Relaxed structures from a DFT study of the aqueous cleavage of the Si-O bond of Si(OSiH3)3-OH (a cluster model of SiO2) by HF with HCl; 3 further explicit waters, its parts already together

They can include metastable forms and fragments. Learned potentials proposed many of the starting structures.

The reactants' complex (1 Cl, 1 F, 18 H, 7 O and 4 Si atoms, singlet), relaxed in B3LYP-D4 in a continuum of water:
31
pbc="F F F"
Si 1.261 -1.792 2.551
O 0.62 -0.831 1.346
Si 1.043 -0.347 -0.159
O 1.467 1.208 -0.161
Si 1.386 2.721 0.495
O 2.272 -1.258 -0.665
Si 3.829 -1.429 -1.186
O -0.254 -0.489 -1.145
F -2.332 2.124 0.788
Cl -2.684 -2.196 -0.449
O -1.843 1.531 -1.663
O -3.842 0.1 -2.221
O -2.087 -0.047 1.726
H 2.618 -1.307 2.893
H 0.353 -1.671 3.71
H 1.326 -3.194 2.08
H 0.487 3.557 -0.332
H 2.751 3.293 0.494
H 0.87 2.633 1.881
H 4.509 -0.112 -1.154
H 3.81 -1.958 -2.569
H 4.518 -2.381 -0.287
H -2.04 1.874 -0.737
H -2.411 -0.721 1.074
H -0.966 -1.162 -0.954
H -1.137 0.821 -1.53
H -2.694 0.997 -1.958
H -3.586 -0.717 -1.723
H -3.892 -0.168 -3.154
H -2.227 1.152 1.218
H -1.125 -0.231 1.791

The products' complex (1 Cl, 1 F, 18 H, 7 O and 4 Si atoms, singlet), relaxed in B3LYP-D4 in a continuum of water:
31
pbc="F F F"
Si 0.137 2.217 -3.14
O 1.312 1.774 -2.066
Si 2.034 0.818 -1.004
O 2.091 -0.728 -1.417
Si 1.54 -2.093 -2.166
O 1.464 1.008 0.502
Si 0.35 1.904 1.363
O 1.725 -1.529 1.855
F 3.568 1.304 -0.941
Cl -1.34 -0.256 -1.058
O -2.372 -1.222 2.908
O -0.7 -2.079 1.206
O -3.422 0.558 1.159
H -0.269 1.061 -3.966
H -1.02 2.79 -2.421
H 0.739 3.257 -4.009
H 0.721 -1.739 -3.345
H 2.739 -2.847 -2.606
H 0.769 -2.915 -1.212
H -0.478 0.975 2.154
H -0.471 2.717 0.443
H 1.112 2.791 2.273
H 1.835 -0.626 1.498
H -1.363 -1.774 1.947
H -3.045 -1.879 3.144
H -2.839 -0.543 2.349
H 1.871 -1.448 2.811
H 0.26 -1.879 1.509
H -0.889 -1.489 0.401
H -3.266 1.48 1.415
H -2.795 0.393 0.414

An intermediate (1 Cl, 1 F, 18 H, 7 O and 4 Si atoms, singlet), relaxed in B3LYP-D4 in a continuum of water:
31
pbc="F F F"
Si 0.99 0.713 3.082
O 0.583 0.734 1.487
Si -0.719 0.217 0.602
O 0.059 0.701 -0.907
Si -0.518 1.741 -2.055
O -1.983 1.251 0.301
Si -3.362 1.709 1.074
O -0.729 -1.384 0.012
F -1.506 -0.377 2.032
Cl 2.174 -2.298 -3.259
O -0.617 -2.244 -2.289
O 3.059 -1.381 1.025
O 2.399 -0.192 -1.158
H 2.327 1.344 3.197
H 1.064 -0.67 3.611
H 0.023 1.494 3.892
H -1.798 1.27 -2.636
H 0.508 1.759 -3.129
H -0.68 3.12 -1.538
H -3.065 2.256 2.421
H -4.31 0.575 1.202
H -3.986 2.769 0.247
H -1.121 -2.041 0.607
H 3.848 -1.936 0.916
H 0.342 -2.249 -2.643
H -0.648 -1.83 -1.29
H 2.36 -0.896 -1.883
H 2.357 -1.994 1.3
H 2.664 -0.669 -0.29
H -1.147 -1.682 -2.884
H 1.432 0.19 -1.048

An intermediate (1 Cl, 1 F, 18 H, 7 O and 4 Si atoms, singlet), relaxed in B3LYP-D4 in a continuum of water:
31
pbc="F F F"
Si 1.19 -0.138 3.244
O 0.575 0.316 1.784
Si -0.848 0.2 0.977
O 0.058 0.789 -0.56
Si -0.566 1.887 -1.685
O -1.825 1.51 0.748
Si -3.197 2.137 1.419
O -1.184 -1.211 0.125
F -1.723 -0.341 2.333
Cl 2.779 -2.641 0.606
O 0.495 -2.567 -1.252
O 1.496 -1.22 -3.249
O 2.429 0.068 -0.931
H 2.653 0.078 3.198
H 0.899 -1.561 3.536
H 0.61 0.705 4.32
H -1.902 1.438 -2.12
H 0.389 1.822 -2.815
H -0.597 3.256 -1.137
H -2.957 2.527 2.828
H -4.307 1.156 1.356
H -3.549 3.336 0.624
H -1.721 -1.85 0.62
H 0.876 -0.68 -3.767
H -0.201 -1.996 -0.759
H 0.825 -2.054 -2.063
H 2.354 -0.306 -1.834
H 1.974 -1.763 -3.898
H 2.623 -0.717 -0.361
H 1.292 -2.655 -0.613
H 1.058 0.476 -0.677

An intermediate (1 Cl, 1 F, 18 H, 7 O and 4 Si atoms, singlet), relaxed in B3LYP-D4 in a continuum of water:
31
pbc="F F F"
Si -3.095 1.847 0.313
O -1.577 1.342 -0.105
Si -0.355 0.456 0.546
O 0.517 0.674 -1.071
Si -0.149 1.355 -2.475
O 0.928 1.143 1.297
Si 1.396 1.442 2.854
O -0.298 -1.223 0.24
F -1.188 0.138 1.981
Cl 3.404 -2.578 -2.074
O 0.377 -2.498 -1.754
O -1.235 -2.962 1.852
O 2.96 0.257 -1.057
H -3.039 2.699 1.524
H -3.977 0.682 0.559
H -3.609 2.632 -0.831
H 0.917 1.184 -3.485
H -0.436 2.789 -2.278
H -1.353 0.597 -2.863
H 0.438 2.356 3.519
H 2.729 2.083 2.785
H 1.492 0.177 3.621
H -0.698 -1.899 0.904
H -2.027 -2.655 2.324
H -1.521 -3.758 1.373
H 1.366 -2.519 -1.892
H 3.153 -0.676 -1.357
H 0.02 -1.718 -0.66
H 3.293 0.318 -0.147
H -0.003 -2.167 -2.583
H 1.569 0.482 -1.06

An intermediate (1 Cl, 1 F, 18 H, 7 O and 4 Si atoms, singlet), relaxed in B3LYP-D4 in a continuum of water:
31
pbc="F F F"
Si 0.432 -3.629 1.147
O 0.915 -2.622 -0.068
Si 0.651 -1.128 -0.664
O -0.751 -0.772 -1.414
Si -1.287 -0.506 -2.954
O 1.626 0.106 -0.116
Si 3.255 0.368 -0.401
O -0.431 -0.778 1.034
F 1.55 -1.373 -2.06
Cl -3.183 0.573 1.158
O 0.352 2.358 0.586
O -0.861 1.927 2.785
O -1.7 2.394 -0.898
H 1.095 -4.931 0.902
H 0.856 -3.105 2.466
H -1.038 -3.814 1.127
H -0.523 0.595 -3.585
H -1.137 -1.738 -3.765
H -2.718 -0.145 -2.866
H 3.992 -0.907 -0.259
H 3.459 0.939 -1.75
H 3.691 1.336 0.628
H -1.332 -0.354 0.972
H -0.452 2.427 -0.071
H -2.301 1.84 -0.338
H -1.705 1.555 2.43
H 0.834 1.513 0.359
H -0.077 2.221 1.518
H -1.112 2.73 3.27
H -2.124 3.265 -0.949
H 0.028 -0.345 1.773
